Relaxed structures from a DFT study of In on Si's site at the C core of the basal 30° Shockley partial in SiC (P63mc)

They can include metastable forms and reference structures, such as a clean host or a free molecule. Learned potentials proposed many of the starting structures, and made any amorphous part.

The defect in the dipole's cell (C448InSi447, charge +1, net moment 2 μB), relaxed in r2SCAN:
896
Lattice="19.1785 -20.1684 -0.681 18.2296 20.1684 0.7312 0 0 12.3107" pbc="T T T"
Si 20.818 -2.2 0.133
C 15.398 -0.328 0.078
C 17.27 -17.957 0.192
Si 20.839 -17.334 0.201
C 20.897 -5.352 0.241
Si 19.105 -4.729 0.226
C 19.054 -2.833 0.154
C 24.439 -2.796 0.19
Si 15.491 -2.218 0.182
Si 26.219 -2.155 0.214
C 15.553 -15.435 0.284
C 20.889 -15.442 0.253
Si 19.116 -14.809 0.261
C 19.142 -12.913 0.291
C 24.498 -12.915 0.321
Si 15.587 -12.288 0.323
Si 20.927 -12.289 0.294
C 15.593 -10.405 0.322
C 20.933 -10.397 0.304
Si 17.37 -9.772 0.3
Si 22.714 -9.762 0.326
C 12.033 -7.896 0.349
C 17.362 -7.879 0.282
C 22.706 -7.859 0.319
Si 15.583 -7.261 0.293
Si 20.918 -7.244 0.284
C 15.562 -5.376 0.263
Si 13.781 -4.757 0.299
Si 24.473 -4.699 0.28
C 13.74 -2.861 0.257
Si 10.245 -2.356 0.284
C 13.807 -12.905 0.362
C 10.257 -10.395 0.423
C 26.287 -10.396 0.389
Si 12.037 -9.777 0.371
Si 10.251 -7.29 0.409
Si 26.284 -7.214 0.394
C 10.246 -5.417 0.407
C 26.28 -5.299 0.36
Si 28.071 -9.764 0.455
C 28.066 -7.851 0.479
Si 8.472 -4.789 0.491
Si 29.894 -4.703 0.54
C 8.47 -2.9 0.531
C 31.671 -5.347 0.595
C 29.934 -2.799 0.596
C 3.215 -2.849 0.668
Si 4.996 -2.233 0.653
Si 31.752 -2.195 0.685
In 8.725 0.257 0.692
C 5.077 -0.337 0.761
C 31.869 -0.297 0.83
Si 3.326 0.308 0.784
Si 35.421 0.322 0.837
Si 30.147 0.359 0.893
C 3.429 2.2 0.884
C 30.207 2.245 1.021
Si 7.06 2.827 0.98
Si 33.744 2.847 0.959
C 7.082 4.72 1.014
Si 5.3 5.352 0.975
Si 7.111 7.868 1.048
C 8.891 2.356 1.08
Si 28.493 2.969 1.144
Si 10.7 5.319 1.141
Si 32.022 5.377 1.067
C 10.693 7.229 1.134
C 28.487 4.817 1.164
Si 26.708 5.422 1.243
C 26.709 7.294 1.232
Si 12.475 7.861 1.212
Si 28.488 7.904 1.17
C 12.466 9.761 1.219
Si 24.925 10.395 1.225
C 24.926 12.274 1.219
Si 12.473 12.924 1.249
C 24.994 2.258 1.323
C 12.498 4.692 1.265
C 23.182 4.753 1.325
Si 16.077 5.352 1.33
Si 21.401 5.374 1.345
C 16.053 7.248 1.287
C 21.383 7.264 1.311
Si 17.827 7.877 1.306
Si 23.152 7.896 1.285
C 17.818 9.766 1.294
C 23.148 9.773 1.265
Si 14.25 10.393 1.264
Si 19.595 10.398 1.293
C 14.253 12.295 1.283
C 19.602 12.291 1.299
Si 17.827 12.915 1.309
Si 23.154 12.9 1.268
C 17.85 14.804 1.339
C 23.167 14.778 1.3
Si 16.08 15.438 1.338
Si 21.406 15.426 1.337
C 14.342 2.194 1.422
C 19.708 2.216 1.43
Si 12.525 2.795 1.36
Si 17.917 2.839 1.427
Si 23.214 2.87 1.377
C 17.866 4.727 1.36
C 16.129 17.334 1.399
Si 17.921 17.963 1.418
C 23.352 -0.297 1.536
Si 19.807 0.321 1.536
Si 25.069 0.37 1.458
C 17.998 19.858 1.498
C 18.061 -0.321 1.572
Si 14.448 0.303 1.588
C 19.93 -17.959 1.725
Si 18.169 -17.328 1.74
C 16.393 -2.845 1.721
C 21.733 -2.821 1.695
Si 18.149 -2.21 1.68
Si 23.501 -2.185 1.694
C 12.646 -0.345 1.669
C 18.216 -15.439 1.794
Si 16.449 -14.804 1.823
Si 21.792 -14.812 1.803
C 21.818 -12.913 1.832
Si 18.254 -12.289 1.834
C 18.26 -10.401 1.839
Si 20.039 -9.768 1.839
C 14.694 -7.881 1.841
C 20.031 -7.871 1.824
Si 18.247 -7.253 1.814
C 18.225 -5.364 1.776
C 23.582 -5.332 1.82
Si 16.44 -4.739 1.784
Si 21.781 -4.719 1.775
C 27.2 -2.729 1.825
Si 12.821 -2.23 1.786
C 16.472 -12.913 1.853
Si 12.925 -12.275 1.91
Si 23.605 -12.289 1.857
C 12.928 -10.4 1.902
C 23.609 -10.391 1.873
Si 14.703 -9.772 1.863
Si 25.393 -9.757 1.919
C 25.387 -7.844 1.923
Si 12.912 -7.267 1.875
Si 23.596 -7.231 1.863
C 12.892 -5.379 1.855
Si 11.11 -4.76 1.928
Si 27.188 -4.666 1.907
C 11.057 -2.825 1.919
Si 9.363 -9.777 1.97
C 9.361 -7.903 1.954
Si 7.586 -7.281 2.017
Si 28.966 -7.224 2.035
C 7.593 -5.406 2.04
C 28.974 -5.315 2.05
Si 5.828 -4.762 2.105
Si 7.629 -2.268 2.149
Si 29.037 -2.176 2.131
Si 32.581 -4.722 2.158
C 5.854 -2.877 2.17
C 32.628 -2.823 2.223
Si 2.344 -2.211 2.219
Si 34.431 -2.202 2.264
C 2.415 -0.315 2.3
Si 0.665 0.319 2.319
Si 5.976 0.287 2.332
C 7.676 -0.423 2.403
C 29.227 -0.286 2.41
C 34.514 -0.306 2.363
Si 32.762 0.332 2.395
Si 4.341 2.826 2.444
Si 27.609 0.549 2.492
C 6.119 2.183 2.468
C 32.845 2.22 2.493
C 4.391 4.72 2.497
Si 31.101 2.868 2.563
C 31.126 4.75 2.611
Si 8.004 5.332 2.58
C 8.008 7.24 2.595
C 27.607 2.358 2.701
Si 9.789 2.802 2.67
C 9.805 4.704 2.67
Si 29.372 5.419 2.693
C 29.376 7.291 2.7
Si 9.795 7.861 2.664
C 9.788 9.766 2.685
Si 11.571 10.398 2.749
Si 25.834 2.928 2.835
C 25.826 4.791 2.801
Si 13.396 5.336 2.806
Si 24.049 5.4 2.848
C 13.376 7.238 2.766
C 24.043 7.28 2.822
Si 15.155 7.869 2.814
Si 20.492 7.884 2.847
Si 25.816 7.903 2.777
C 15.144 9.763 2.809
C 20.484 9.768 2.83
C 25.815 9.773 2.756
Si 16.925 10.396 2.83
Si 22.26 10.399 2.809
C 11.569 12.306 2.773
C 16.931 12.292 2.843
C 22.264 12.285 2.811
Si 15.153 12.917 2.831
Si 20.493 12.912 2.839
C 11.608 2.156 2.905
C 22.356 2.23 2.935
C 15.192 4.717 2.87
C 20.527 4.736 2.895
Si 18.744 5.362 2.892
C 18.721 7.255 2.852
C 15.176 14.81 2.862
C 20.513 14.798 2.871
Si 18.747 15.435 2.888
C 18.79 17.329 2.947
C 26.046 -0.254 3.02
C 17.039 2.207 2.975
Si 15.24 2.827 2.95
Si 20.573 2.849 2.955
C 15.4 -0.333 3.119
C 20.702 -0.312 3.093
Si 17.148 0.312 3.083
Si 22.443 0.337 3.054
C 19.051 -2.834 3.233
Si 15.489 -2.222 3.245
Si 20.814 -2.2 3.212
C 17.268 -17.956 3.269
Si 20.833 -17.33 3.278
C 20.886 -15.439 3.332
Si 19.114 -14.807 3.339
C 15.562 -5.376 3.337
C 20.896 -5.353 3.32
Si 19.103 -4.729 3.304
C 13.738 -2.865 3.312
C 24.446 -2.789 3.267
Si 26.231 -2.139 3.296
Si 11.776 0.269 3.282
C 15.553 -15.434 3.361
C 13.807 -12.904 3.438
C 19.14 -12.912 3.369
C 24.499 -12.918 3.398
Si 15.587 -12.287 3.398
Si 20.926 -12.288 3.372
C 15.593 -10.404 3.396
C 20.932 -10.397 3.382
Si 12.037 -9.776 3.447
Si 17.37 -9.772 3.377
Si 22.713 -9.762 3.405
C 12.033 -7.896 3.425
C 17.362 -7.879 3.357
C 22.705 -7.86 3.398
Si 15.582 -7.261 3.37
Si 20.917 -7.245 3.362
C 26.281 -5.299 3.438
Si 13.781 -4.757 3.371
Si 24.476 -4.694 3.358
C 10.257 -10.393 3.5
C 26.287 -10.396 3.468
Si 28.071 -9.763 3.534
Si 10.252 -7.291 3.476
Si 26.284 -7.213 3.472
C 10.248 -5.421 3.478
C 28.066 -7.85 3.557
Si 8.475 -4.801 3.581
Si 29.892 -4.699 3.623
Si 10.217 -2.314 3.58
C 31.669 -5.345 3.674
C 8.473 -2.935 3.651
C 3.209 -2.849 3.743
C 29.928 -2.794 3.683
Si 4.985 -2.222 3.728
Si 31.745 -2.189 3.767
C 5.037 -0.326 3.831
C 31.843 -0.292 3.917
Si 3.304 0.314 3.856
Si 8.562 0.264 3.897
Si 35.42 0.322 3.914
Si 30.098 0.365 3.999
C 3.421 2.206 3.961
Si 7.034 2.81 4.045
Si 33.743 2.848 4.036
C 8.812 2.15 4.115
C 30.2 2.245 4.102
C 7.082 4.704 4.09
Si 5.299 5.348 4.053
Si 32.022 5.377 4.144
Si 7.111 7.868 4.128
C 10.203 -0.504 4.152
Si 28.476 2.935 4.236
C 28.483 4.801 4.241
Si 10.707 5.328 4.222
C 10.696 7.235 4.217
Si 28.487 7.906 4.248
C 12.507 4.7 4.34
Si 26.709 5.418 4.322
C 26.709 7.293 4.309
Si 12.477 7.863 4.291
C 12.467 9.763 4.298
C 23.149 9.773 4.343
Si 14.25 10.395 4.342
Si 24.925 10.397 4.302
C 24.926 12.276 4.295
Si 12.472 12.925 4.327
Si 23.155 12.904 4.345
C 24.994 2.261 4.397
Si 12.541 2.806 4.43
C 17.865 4.725 4.438
C 23.181 4.753 4.402
Si 16.076 5.351 4.408
Si 21.401 5.375 4.422
C 16.052 7.248 4.364
C 21.383 7.264 4.388
Si 17.827 7.877 4.384
Si 23.152 7.896 4.363
C 17.817 9.766 4.371
Si 19.595 10.398 4.371
C 14.253 12.296 4.361
C 19.601 12.291 4.378
Si 17.826 12.915 4.387
C 17.85 14.805 4.418
C 23.168 14.784 4.375
Si 16.08 15.438 4.416
Si 21.405 15.428 4.414
Si 25.095 0.373 4.524
C 14.361 2.195 4.495
C 19.706 2.215 4.509
Si 17.915 2.836 4.505
Si 23.217 2.869 4.453
C 16.128 17.334 4.476
Si 17.92 17.963 4.496
C 18.043 -0.32 4.649
C 23.359 -0.29 4.596
Si 19.797 0.32 4.614
C 17.997 19.859 4.577
C 12.843 -0.364 4.728
Si 14.535 0.3 4.651
C 19.93 -17.959 4.804
Si 18.168 -17.328 4.818
C 16.383 -2.843 4.798
C 21.733 -2.821 4.77
Si 18.143 -2.21 4.757
Si 23.501 -2.178 4.767
C 18.215 -15.439 4.872
Si 16.448 -14.804 4.901
Si 21.79 -14.81 4.881
C 16.47 -12.912 4.93
C 21.817 -12.912 4.91
Si 18.253 -12.289 4.912
Si 23.606 -12.292 4.935
C 18.259 -10.401 4.916
Si 14.708 -9.778 4.94
Si 20.039 -9.768 4.917
C 14.706 -7.895 4.919
C 20.029 -7.871 4.902
Si 18.246 -7.253 4.891
Si 23.596 -7.231 4.94
C 12.928 -5.421 4.931
C 18.222 -5.364 4.853
C 23.582 -5.334 4.896
Si 16.436 -4.738 4.862
Si 21.782 -4.718 4.852
C 27.194 -2.732 4.903
Si 12.871 -2.26 4.861
Si 12.925 -12.275 4.987
C 12.929 -10.399 4.979
C 23.61 -10.394 4.952
Si 9.365 -9.774 5.048
Si 25.393 -9.758 4.997
C 9.364 -7.897 5.031
C 25.387 -7.845 5.001
Si 12.93 -7.288 4.952
Si 11.153 -4.84 5.002
Si 27.187 -4.663 4.986
C 11.166 -3.01 4.995
Si 7.585 -7.284 5.096
Si 28.965 -7.224 5.113
C 7.586 -5.415 5.12
C 28.973 -5.317 5.128
Si 5.825 -4.76 5.181
Si 32.582 -4.722 5.235
C 5.839 -2.872 5.245
Si 7.598 -2.251 5.203
Si 29.019 -2.151 5.218
C 32.631 -2.824 5.297
Si 2.346 -2.209 5.299
Si 34.431 -2.201 5.34
C 7.604 -0.359 5.346
C 2.418 -0.314 5.386
C 34.518 -0.305 5.435
Si 0.664 0.319 5.401
Si 5.917 0.302 5.391
C 29.153 -0.26 5.5
Si 32.768 0.334 5.464
C 6.098 2.19 5.545
Si 4.331 2.833 5.522
C 32.846 2.221 5.568
Si 31.099 2.868 5.638
C 4.388 4.723 5.575
Si 9.8 2.747 5.706
C 9.801 4.662 5.719
C 31.126 4.752 5.688
Si 8.005 5.316 5.65
C 8.01 7.229 5.672
Si 9.794 7.859 5.742
C 27.588 2.372 5.778
Si 29.373 5.422 5.762
C 13.377 7.236 5.845
C 29.377 7.294 5.774
C 9.787 9.765 5.764
C 25.816 9.775 5.833
Si 11.57 10.397 5.827
C 10.245 -0.518 5.898
Si 25.834 2.932 5.906
C 25.821 4.797 5.88
Si 13.397 5.332 5.886
Si 24.048 5.402 5.925
C 18.722 7.255 5.929
C 24.042 7.282 5.899
Si 15.155 7.869 5.892
Si 20.492 7.884 5.925
Si 25.816 7.904 5.854
C 15.144 9.762 5.887
C 20.485 9.769 5.908
Si 16.925 10.395 5.908
Si 22.26 10.4 5.887
C 11.569 12.306 5.851
C 16.93 12.292 5.921
C 22.265 12.287 5.888
Si 15.153 12.916 5.909
Si 20.493 12.913 5.917
C 15.176 14.809 5.939
C 20.514 14.8 5.949
C 11.642 2.157 5.958
C 22.361 2.229 6.013
Si 15.24 2.826 6.03
Si 20.577 2.848 6.032
C 15.193 4.716 5.951
C 20.529 4.735 5.972
Si 18.746 5.362 5.969
Si 18.747 15.435 5.966
C 18.791 17.33 6.025
C 25.947 -0.285 6.06
Si 22.454 0.336 6.122
Si 27.587 0.555 6.138
C 17.04 2.207 6.057
C 15.401 -0.33 6.228
C 20.709 -0.312 6.167
Si 11.872 0.266 6.185
Si 17.149 0.312 6.18
C 17.268 -17.956 6.347
C 19.053 -2.834 6.308
C 24.431 -2.8 6.344
Si 15.494 -2.22 6.335
Si 20.816 -2.201 6.288
Si 20.835 -17.332 6.357
C 15.552 -15.434 6.439
C 20.887 -15.442 6.409
Si 19.115 -14.808 6.417
C 19.141 -12.913 6.446
Si 20.927 -12.29 6.45
C 17.363 -7.88 6.437
Si 15.583 -7.263 6.448
Si 20.918 -7.245 6.439
C 15.564 -5.377 6.418
C 20.897 -5.353 6.397
Si 19.104 -4.73 6.38
Si 24.471 -4.698 6.436
C 13.746 -2.866 6.409
Si 26.205 -2.142 6.36
C 13.806 -12.905 6.516
C 24.503 -12.925 6.476
Si 15.586 -12.288 6.478
C 15.593 -10.405 6.477
C 20.932 -10.398 6.46
C 26.288 -10.4 6.545
Si 12.038 -9.778 6.526
Si 17.37 -9.772 6.456
Si 22.714 -9.763 6.483
C 12.034 -7.898 6.503
C 22.705 -7.86 6.475
C 26.279 -5.297 6.517
Si 13.784 -4.76 6.452
Si 10.25 -2.326 6.471
C 10.258 -10.396 6.577
Si 28.07 -9.763 6.611
C 28.066 -7.85 6.634
Si 10.252 -7.293 6.562
Si 26.283 -7.212 6.551
C 10.249 -5.424 6.56
Si 8.478 -4.794 6.642
Si 29.895 -4.699 6.697
C 8.488 -2.918 6.683
C 31.672 -5.346 6.751
C 3.214 -2.847 6.824
C 29.937 -2.798 6.752
Si 4.993 -2.224 6.81
Si 31.753 -2.192 6.84
Si 8.669 0.247 6.761
C 5.063 -0.33 6.922
Si 3.318 0.312 6.944
C 31.876 -0.296 6.985
Si 35.416 0.322 6.992
C 3.424 2.202 7.041
Si 30.144 0.348 7.056
Si 7.054 2.786 7.111
Si 33.742 2.847 7.114
Si 5.306 5.338 7.129
C 8.854 2.116 7.167
C 30.201 2.243 7.176
C 7.093 4.686 7.165
Si 32.02 5.377 7.222
Si 7.113 7.862 7.204
Si 28.482 2.974 7.296
C 28.49 4.826 7.317
Si 10.7 5.301 7.29
C 10.692 7.218 7.289
Si 28.488 7.903 7.325
C 12.502 4.689 7.418
Si 26.709 5.422 7.397
C 16.054 7.248 7.442
C 26.708 7.295 7.386
Si 12.474 7.857 7.367
Si 23.152 7.895 7.44
C 12.465 9.759 7.375
C 17.818 9.766 7.449
C 23.148 9.772 7.42
Si 14.249 10.392 7.419
Si 19.595 10.398 7.448
Si 24.924 10.394 7.38
C 14.252 12.294 7.438
C 24.925 12.272 7.373
Si 12.473 12.925 7.404
Si 23.156 12.904 7.423
C 25 2.252 7.477
Si 12.53 2.79 7.507
Si 23.222 2.867 7.532
C 17.868 4.726 7.515
C 23.183 4.752 7.48
Si 16.08 5.352 7.485
Si 21.402 5.373 7.5
C 21.384 7.263 7.466
Si 17.828 7.877 7.461
C 19.601 12.291 7.455
Si 17.826 12.915 7.464
C 17.849 14.805 7.495
C 23.17 14.787 7.454
Si 16.079 15.438 7.493
Si 21.407 15.429 7.492
Si 25.072 0.355 7.605
C 14.348 2.191 7.575
C 19.71 2.215 7.586
Si 17.92 2.838 7.582
C 16.127 17.335 7.553
Si 17.918 17.963 7.573
C 18.067 -0.322 7.725
C 23.346 -0.298 7.69
Si 14.465 0.298 7.739
Si 19.811 0.321 7.692
C 17.992 19.859 7.655
C 21.73 -2.822 7.85
Si 18.152 -2.211 7.835
Si 23.499 -2.184 7.847
C 12.684 -0.358 7.817
C 19.931 -17.96 7.882
Si 18.169 -17.328 7.896
C 18.216 -15.44 7.95
C 18.227 -5.365 7.931
Si 16.443 -4.741 7.939
Si 21.78 -4.719 7.93
C 16.397 -2.847 7.875
Si 12.836 -2.242 7.938
Si 16.449 -14.805 7.978
Si 21.796 -14.816 7.958
C 16.471 -12.914 8.008
C 21.82 -12.917 7.987
Si 18.254 -12.29 7.99
Si 23.608 -12.295 8.012
C 18.26 -10.402 7.994
C 23.61 -10.395 8.028
Si 14.704 -9.774 8.018
Si 20.039 -9.768 7.995
C 14.697 -7.885 7.996
C 20.031 -7.872 7.98
Si 12.916 -7.273 8.03
Si 18.248 -7.254 7.969
Si 23.596 -7.231 8.018
C 12.9 -5.389 8.009
C 23.581 -5.333 7.976
C 27.206 -2.719 7.975
Si 12.925 -12.276 8.066
C 12.929 -10.402 8.057
Si 9.364 -9.781 8.124
Si 25.393 -9.759 8.074
C 9.361 -7.908 8.107
C 25.387 -7.845 8.078
Si 11.119 -4.776 8.077
Si 27.19 -4.657 8.06
C 11.08 -2.857 8.068
Si 7.587 -7.287 8.17
Si 28.965 -7.223 8.19
C 7.594 -5.416 8.189
C 28.975 -5.315 8.205
Si 5.837 -4.758 8.257
Si 32.581 -4.722 8.313
C 5.875 -2.864 8.319
Si 7.666 -2.27 8.262
Si 29.05 -2.162 8.292
C 7.831 -0.377 8.338
C 32.629 -2.824 8.378
Si 2.343 -2.211 8.374
Si 34.431 -2.201 8.42
Si 6.029 0.28 8.443
C 2.412 -0.316 8.458
C 34.518 -0.306 8.519
Si 0.662 0.319 8.477
Si 32.766 0.331 8.55
Si 27.638 0.551 8.511
C 29.274 -0.292 8.599
C 6.132 2.169 8.619
C 32.846 2.22 8.648
Si 4.349 2.816 8.598
Si 31.099 2.865 8.714
C 4.398 4.711 8.652
Si 8.005 5.309 8.728
C 8.01 7.224 8.749
Si 9.789 2.726 8.795
C 9.797 4.648 8.796
C 31.126 4.75 8.767
Si 29.373 5.42 8.847
Si 9.794 7.856 8.815
C 9.786 9.762 8.839
C 27.621 2.368 8.863
C 13.378 7.235 8.92
C 29.377 7.293 8.857
Si 25.816 7.902 8.932
C 25.815 9.772 8.911
Si 11.57 10.396 8.904
C 11.569 12.305 8.929
C 11.62 2.135 9.047
Si 25.853 2.923 8.982
C 15.195 4.716 9.024
C 25.828 4.79 8.955
Si 13.399 5.333 8.958
Si 18.745 5.362 9.047
Si 24.053 5.398 9.002
C 18.721 7.255 9.007
C 24.043 7.279 8.977
Si 15.156 7.868 8.969
Si 20.492 7.884 9.003
C 15.144 9.762 8.964
C 20.485 9.768 8.985
Si 16.925 10.395 8.985
Si 22.26 10.399 8.964
C 16.931 12.292 8.998
C 22.265 12.285 8.964
Si 15.153 12.916 8.986
Si 20.493 12.912 8.994
C 15.176 14.809 9.017
C 20.513 14.799 9.025
Si 18.747 15.435 9.043
C 17.043 2.207 9.13
C 22.361 2.229 9.091
Si 15.244 2.827 9.103
Si 20.577 2.848 9.111
C 20.529 4.735 9.051
C 18.79 17.329 9.101
C 26.062 -0.246 9.165
Si 17.159 0.312 9.238
Si 22.452 0.337 9.21
C 15.418 -0.335 9.271
C 20.708 -0.311 9.254
C 17.27 -17.957 9.425
Si 20.841 -17.334 9.434
C 19.053 -2.833 9.39
C 24.449 -2.787 9.419
Si 15.498 -2.223 9.4
Si 20.816 -2.2 9.369
Si 26.235 -2.124 9.44
Si 11.823 0.25 9.4
C 15.553 -15.435 9.516
C 20.89 -15.444 9.486
Si 19.117 -14.81 9.494
C 19.142 -12.914 9.524
Si 20.927 -12.291 9.526
C 20.932 -10.398 9.537
Si 17.371 -9.773 9.533
C 17.363 -7.881 9.513
Si 15.585 -7.264 9.526
Si 20.917 -7.245 9.518
C 15.566 -5.379 9.493
C 20.896 -5.353 9.476
Si 13.786 -4.764 9.525
Si 19.104 -4.729 9.46
Si 24.478 -4.692 9.512
C 13.751 -2.872 9.466
C 13.807 -12.905 9.594
C 24.502 -12.924 9.554
Si 15.587 -12.289 9.554
C 15.594 -10.406 9.552
C 26.288 -10.399 9.622
Si 12.038 -9.78 9.602
Si 22.714 -9.763 9.559
C 12.036 -7.901 9.581
C 22.705 -7.861 9.553
Si 10.254 -7.301 9.63
Si 26.284 -7.212 9.626
C 10.251 -5.436 9.628
C 26.282 -5.297 9.591
C 10.257 -10.395 9.656
Si 28.071 -9.765 9.687
C 28.066 -7.851 9.711
Si 8.479 -4.816 9.723
Si 10.24 -2.357 9.693
C 31.672 -5.348 9.829
Si 29.894 -4.703 9.777
C 8.485 -2.955 9.775
C 29.936 -2.803 9.84
C 3.214 -2.849 9.893
Si 4.995 -2.231 9.876
Si 31.751 -2.19 9.924
C 5.075 -0.335 9.955
Si 8.619 0.233 9.96
Si 3.325 0.31 10
C 31.865 -0.294 10.081
Si 35.422 0.321 10.071
Si 30.122 0.357 10.135
C 3.434 2.199 10.117
C 10.266 -0.547 10.223
Si 7.052 2.792 10.199
Si 33.744 2.847 10.191
C 7.09 4.69 10.246
Si 5.306 5.339 10.208
C 8.831 2.121 10.271
C 30.211 2.24 10.26
Si 32.022 5.376 10.299
Si 7.112 7.864 10.28
Si 28.489 2.935 10.374
C 28.487 4.8 10.401
Si 10.707 5.316 10.357
C 10.695 7.227 10.359
Si 12.476 7.86 10.442
Si 28.487 7.905 10.404
C 12.507 4.694 10.488
Si 26.712 5.416 10.474
C 16.052 7.247 10.52
C 21.384 7.263 10.544
C 26.71 7.291 10.465
Si 17.827 7.877 10.539
Si 23.153 7.895 10.517
C 12.466 9.76 10.452
C 17.817 9.765 10.527
C 23.149 9.772 10.498
Si 14.25 10.393 10.497
Si 19.595 10.398 10.526
Si 24.925 10.395 10.458
C 14.253 12.294 10.516
C 19.602 12.29 10.533
C 24.928 12.275 10.45
Si 12.473 12.924 10.482
Si 17.827 12.914 10.542
Si 23.156 12.901 10.497
C 23.169 14.781 10.524
C 14.365 2.195 10.647
C 25.003 2.264 10.552
Si 12.543 2.801 10.576
Si 23.221 2.869 10.607
C 17.866 4.725 10.594
C 23.183 4.753 10.557
Si 16.076 5.35 10.563
Si 21.403 5.374 10.577
C 17.85 14.804 10.573
Si 16.08 15.438 10.571
Si 21.407 15.427 10.566
C 16.129 17.334 10.631
Si 25.118 0.382 10.663
C 19.707 2.215 10.665
Si 17.916 2.837 10.661
Si 17.921 17.963 10.651
C 17.999 19.858 10.734
C 18.047 -0.319 10.808
C 23.38 -0.289 10.761
Si 14.559 0.304 10.8
Si 19.8 0.321 10.772
C 21.738 -2.818 10.926
Si 18.144 -2.209 10.915
Si 23.509 -2.179 10.921
C 12.877 -0.365 10.862
C 19.935 -17.961 10.958
Si 18.171 -17.33 10.973
C 18.217 -15.44 11.027
Si 21.794 -14.814 11.036
Si 18.246 -7.253 11.047
C 18.223 -5.364 11.01
Si 16.437 -4.738 11.018
Si 21.784 -4.717 11.007
C 16.385 -2.842 10.956
Si 12.881 -2.265 11.01
Si 16.45 -14.805 11.056
C 16.471 -12.913 11.086
C 21.819 -12.915 11.065
Si 12.926 -12.275 11.144
Si 18.254 -12.29 11.067
Si 23.606 -12.291 11.089
C 12.929 -10.4 11.135
C 18.26 -10.402 11.072
C 23.61 -10.393 11.105
Si 14.709 -9.78 11.096
Si 20.039 -9.768 11.072
C 14.708 -7.898 11.074
C 20.03 -7.871 11.058
Si 12.933 -7.294 11.108
Si 23.597 -7.231 11.094
C 12.934 -5.429 11.087
C 23.583 -5.332 11.051
Si 27.188 -4.664 11.138
C 11.179 -3.038 11.127
C 27.197 -2.73 11.057
Si 9.365 -9.775 11.204
Si 25.393 -9.758 11.15
C 9.364 -7.898 11.188
C 25.388 -7.844 11.155
Si 11.158 -4.862 11.152
Si 7.587 -7.285 11.252
Si 28.965 -7.226 11.268
C 7.588 -5.414 11.273
C 28.973 -5.319 11.283
Si 5.818 -4.775 11.336
Si 7.59 -2.307 11.312
C 7.574 -0.467 11.291
Si 32.583 -4.724 11.39
C 5.828 -2.899 11.396
Si 29.024 -2.165 11.365
C 32.634 -2.826 11.455
Si 2.352 -2.212 11.451
Si 34.434 -2.202 11.497
C 2.434 -0.316 11.533
Si 5.942 0.288 11.537
C 29.169 -0.268 11.643
C 34.524 -0.307 11.596
Si 0.674 0.316 11.553
Si 32.777 0.332 11.62
C 6.129 2.177 11.709
C 32.85 2.22 11.726
Si 4.349 2.824 11.682
C 4.394 4.717 11.731
C 10.383 -0.612 11.82
Si 31.106 2.869 11.789
C 31.128 4.751 11.844
Si 8.006 5.323 11.805
C 8.009 7.234 11.826
C 27.596 2.36 11.939
Si 9.812 2.788 11.875
C 9.811 4.693 11.862
Si 29.375 5.42 11.918
C 29.377 7.292 11.932
Si 9.795 7.857 11.892
C 9.788 9.763 11.917
C 25.825 4.794 12.036
Si 13.393 5.331 12.04
C 13.374 7.234 11.999
Si 15.154 7.868 12.047
Si 25.817 7.903 12.009
C 15.144 9.761 12.042
C 25.816 9.774 11.989
Si 11.571 10.396 11.982
Si 22.26 10.399 12.041
C 11.569 12.305 12.006
C 22.266 12.286 12.042
C 11.645 2.164 12.11
Si 25.831 2.932 12.064
C 15.19 4.716 12.106
C 20.529 4.735 12.128
Si 18.745 5.362 12.124
Si 24.049 5.401 12.08
C 18.721 7.255 12.085
C 24.043 7.281 12.055
Si 20.492 7.884 12.08
C 20.485 9.769 12.063
Si 16.925 10.395 12.063
C 16.931 12.291 12.076
Si 15.153 12.916 12.064
Si 20.494 12.912 12.072
C 15.177 14.809 12.095
C 20.515 14.799 12.103
Si 18.748 15.435 12.121
Si 27.615 0.551 12.155
C 17.038 2.207 12.213
C 22.362 2.23 12.167
Si 15.237 2.827 12.186
Si 20.576 2.849 12.187
C 18.795 17.33 12.179
C 20.714 -0.311 12.325
C 25.991 -0.277 12.254
Si 11.904 0.28 12.311
Si 17.148 0.313 12.339
Si 22.459 0.338 12.279
